Relaxed crystal structures

GeV2O6 (C2/m), relaxed in r2SCAN+U:
{"group": "C2/m", "cell": {"a": 13.645, "b": 2.948, "c": 4.528, "beta": 88.92}, "sites": [["Ge", "2a", 0, 0, 0], ["V", "4i", 0.6587, 0, 0.4836], ["O", "4i", 0.0965, 0, 0.2932], ["O", "4i", 0.5635, 0, 0.8069], ["O", "4i", 0.2256, 0, 0.7077]]}

VWO5 (Pmn21), relaxed in r2SCAN+U:
{"group": "Pmn2_1", "cell": {"a": 3.795, "b": 3.936, "c": 12.122}, "sites": [["W", "2a", 0, 0.0839, 0.148], ["V", "2a", 0, 0.0915, 0.8458], ["O", "2a", 0, 0.5268, 0.1489], ["O", "2a", 0, 0.4999, 0.8462], ["O", "2a", 0, 0, 0.3105], ["O", "2a", 0, 0.9874, 0.6756], ["O", "2a", 0, 0.0163, 0.002]]}

CdV2O6 (C2/m), relaxed in r2SCAN+U:
{"group": "C2/m", "cell": {"a": 9.397, "b": 3.543, "c": 6.973, "beta": 112.58}, "sites": [["Cd", "2a", 0, 0, 0], ["V", "4i", 0.8141, 0, 0.3609], ["O", "4i", 0.9709, 0, 0.3031], ["O", "4i", 0.6663, 0, 0.1295], ["O", "4i", 0.305, 0, 0.4361]]}

CdV2O6 (C2/m), relaxed in r2SCAN:
{"group": "C2/m", "cell": {"a": 9.891, "b": 3.593, "c": 7.073, "beta": 102.89}, "sites": [["Cd", "2a", 0, 0, 0], ["V", "4i", 0.7656, 0, 0.326], ["O", "4i", 0.9158, 0, 0.2676], ["O", "4i", 0.6396, 0, 0.1222], ["O", "4i", 0.2479, 0, 0.3963]]}

MnV2O6 (C2/m), relaxed in r2SCAN+U:
{"group": "C2/m", "cell": {"a": 9.741, "b": 3.544, "c": 6.939, "beta": 101.26}, "sites": [["Mn", "2a", 0, 0, 0], ["V", "4i", 0.7583, 0, 0.3167], ["O", "4i", 0.9086, 0, 0.2451], ["O", "4i", 0.6279, 0, 0.1172], ["O", "4i", 0.2379, 0, 0.392]]}

SrV2O6 (C2/m), relaxed in r2SCAN:
{"group": "C2/m", "cell": {"a": 10.539, "b": 3.704, "c": 7.285, "beta": 103.28}, "sites": [["Sr", "2a", 0, 0, 0], ["V", "4i", 0.7643, 0, 0.3362], ["O", "4i", 0.9052, 0, 0.2829], ["O", "4i", 0.647, 0, 0.1369], ["O", "4i", 0.2465, 0, 0.3984]]}

SrV2O6 (C2/m), relaxed in r2SCAN:
{"group": "C2/m", "cell": {"a": 9.297, "b": 3.634, "c": 7.397, "beta": 109.35}, "sites": [["Sr", "2a", 0, 0, 0], ["V", "4i", 0.8142, 0, 0.3693], ["O", "4i", 0.9756, 0, 0.3206], ["O", "4i", 0.6816, 0, 0.1512], ["O", "4i", 0.3019, 0, 0.4355]]}
